Relaxed structures: Ni(001) on Ta-ended TaN(0001) (ε-TaN structure)

The metal film is strained to fit the substrate, and the learned potential PET-MAD placed it. DFT then relaxed the substrate's upper half and the film's two nearest planes, with the rest of the film rigid.

The substrate's slab alone (36 N and 36 Ta atoms), relaxed in r2SCAN+rVV10:
72
Lattice="10.378 0 0 -5.189 8.9876 0 0 0 25.1621" pbc="T T F"
Ta 0 0 5.5
N 1.933 0 5.515
Ta 5.189 0 5.5
N 7.122 0 5.515
N -0.967 1.674 5.515
N 4.222 1.674 5.515
N 1.627 2.819 5.515
N 6.816 2.819 5.515
Ta -2.595 4.494 5.5
N -0.662 4.494 5.515
Ta 2.594 4.494 5.5
N 4.527 4.494 5.515
N -3.561 6.168 5.515
N 1.628 6.168 5.515
N -0.967 7.313 5.515
N 4.222 7.313 5.515
Ta 2.594 1.498 6.701
Ta 7.783 1.498 6.701
Ta 0 2.996 6.701
Ta 5.189 2.996 6.701
Ta 0 5.992 6.701
Ta 5.189 5.992 6.701
Ta -2.595 7.49 6.701
Ta 2.594 7.49 6.701
Ta 0 0 8.281
N 2.038 0 8.281
Ta 5.189 0 8.281
N 7.227 0 8.281
N -1.019 1.765 8.281
N 4.17 1.765 8.281
N 1.576 2.729 8.281
N 6.765 2.729 8.281
Ta -2.595 4.494 8.281
N -0.557 4.494 8.281
Ta 2.595 4.494 8.281
N 4.632 4.494 8.281
N -3.613 6.259 8.281
N 1.576 6.259 8.281
N -1.019 7.223 8.281
N 4.17 7.223 8.281
Ta 2.594 1.498 9.713
Ta 7.783 1.498 9.713
Ta 0 2.995 9.713
Ta 5.189 2.995 9.713
Ta 0 5.992 9.713
Ta 5.189 5.992 9.713
Ta -2.595 7.489 9.713
Ta 2.594 7.489 9.713
Ta 0 0 11.213
N 2.029 0 11.165
Ta 5.189 0 11.213
N 7.218 0 11.165
N -1.015 1.757 11.165
N 4.174 1.757 11.165
N 1.58 2.736 11.166
N 6.769 2.736 11.166
Ta -2.594 4.494 11.213
N -0.565 4.494 11.165
Ta 2.595 4.494 11.213
N 4.624 4.494 11.165
N -3.609 6.251 11.165
N 1.58 6.251 11.165
N -1.015 7.23 11.166
N 4.174 7.23 11.166
Ta 2.595 1.498 12.582
Ta 7.784 1.498 12.582
Ta -0.001 2.997 12.582
Ta 5.188 2.997 12.582
Ta 0.001 5.992 12.582
Ta 5.19 5.992 12.582
Ta -2.595 7.49 12.582
Ta 2.594 7.49 12.582

The strained film alone (60 Ni atoms), relaxed in r2SCAN+rVV10:
60
Lattice="10.378 0 0 -5.189 8.9876 0 0 0 25.1621" pbc="T T F"
Ni 0.072 1.627 14.959
Ni 3.531 1.627 14.959
Ni 6.99 1.627 14.959
Ni -1.658 3.424 14.959
Ni 1.801 3.424 14.959
Ni 5.261 3.424 14.959
Ni 0.072 5.222 14.959
Ni 3.531 5.222 14.959
Ni 6.99 5.222 14.959
Ni -1.658 7.019 14.959
Ni 1.801 7.019 14.959
Ni 5.261 7.019 14.959
Ni -3.388 8.817 14.959
Ni 0.072 8.817 14.959
Ni 3.531 8.817 14.959
Ni 1.801 1.627 16.593
Ni 5.261 1.627 16.593
Ni 8.72 1.627 16.593
Ni 0.072 3.424 16.593
Ni 3.531 3.424 16.593
Ni 6.99 3.424 16.593
Ni -1.658 5.222 16.593
Ni 1.801 5.222 16.593
Ni 5.261 5.222 16.593
Ni -3.388 7.019 16.593
Ni 0.072 7.019 16.593
Ni 3.531 7.019 16.593
Ni -1.658 8.817 16.593
Ni 1.801 8.817 16.593
Ni 5.261 8.817 16.593
Ni 0.071 1.625 18.327
Ni 3.53 1.625 18.327
Ni 6.989 1.625 18.327
Ni -1.659 3.423 18.327
Ni 1.8 3.423 18.327
Ni 5.259 3.423 18.327
Ni 0.071 5.22 18.327
Ni 3.53 5.22 18.327
Ni 6.989 5.22 18.327
Ni -1.659 7.018 18.327
Ni 1.8 7.018 18.327
Ni 5.259 7.018 18.327
Ni -3.389 8.815 18.327
Ni 0.07 8.815 18.327
Ni 3.53 8.815 18.327
Ni 1.8 1.625 20.06
Ni 5.259 1.625 20.06
Ni 8.719 1.625 20.06
Ni 0.07 3.423 20.06
Ni 3.53 3.423 20.06
Ni 6.989 3.423 20.06
Ni -1.659 5.22 20.06
Ni 1.8 5.22 20.06
Ni 5.259 5.22 20.06
Ni -3.389 7.018 20.06
Ni 0.07 7.018 20.06
Ni 3.53 7.018 20.06
Ni -1.659 8.815 20.06
Ni 1.8 8.815 20.06
Ni 5.259 8.815 20.06
